Relaxed structures from a DFT study of gaseous AlMe(NEtMe); name: (ethylmethylamido)(methyl)aluminium

They can include metastable forms and fragments. An ion may have rearranged or come apart. Learned potentials proposed many of the starting structures.

The neutral form of AlMe(NEtMe) (1 Al, 4 C, 11 H and 1 N atoms, doublet), relaxed in ωB97X-D3(BJ):
17
pbc="F F F"
Al -1.118 0.457 1.546
C -0.18 2.163 1.863
H -0.451 2.897 1.083
H -0.418 2.607 2.841
H 0.912 2.013 1.812
C 1.564 -0.667 -0.967
C 0.239 0.097 -0.936
N -0.726 -0.415 0.034
C -1.315 -1.689 -0.348
H 2.052 -0.632 0.02
H 2.251 -0.227 -1.708
H 1.419 -1.725 -1.235
H -0.216 0.086 -1.947
H 0.444 1.155 -0.705
H -0.57 -2.504 -0.406
H -1.812 -1.624 -1.335
H -2.075 -1.994 0.389

The cation of AlMe(NEtMe) (1 Al, 4 C, 11 H and 1 N atoms, charge +1, singlet), relaxed in ωB97X-D3(BJ):
17
pbc="F F F"
Al 0.927 -0.119 -0.318
C 2.804 -0.385 -0.498
H 3.361 0.387 0.057
H 3.099 -0.332 -1.558
H 3.096 -1.373 -0.107
C -0.195 -0.074 1.762
C -1.349 0.152 0.786
N -0.762 0.146 -0.557
C -1.671 0.347 -1.677
H 0.557 0.753 1.716
H 0.296 -1.067 1.604
H -0.487 -0.099 2.821
H -1.842 1.115 1.001
H -2.1 -0.649 0.897
H -2.177 1.323 -1.598
H -2.439 -0.444 -1.703
H -1.12 0.321 -2.627

The anion of AlMe(NEtMe) (1 Al, 4 C, 11 H and 1 N atoms, charge -1, singlet), relaxed in ωB97X-D3(BJ):
17
pbc="F F F"
Al -1.276 0.341 1.708
C -0.082 2.012 1.731
H -0.361 2.727 0.929
H -0.188 2.548 2.693
H 0.994 1.776 1.599
C 1.556 -0.546 -0.847
C 0.178 0.134 -0.882
N -0.779 -0.403 0.059
C -1.341 -1.658 -0.382
H 2.005 -0.428 0.152
H 2.243 -0.105 -1.593
H 1.48 -1.626 -1.056
H -0.219 0.066 -1.922
H 0.322 1.207 -0.68
H -0.592 -2.473 -0.493
H -1.854 -1.566 -1.368
H -2.088 -2.005 0.352
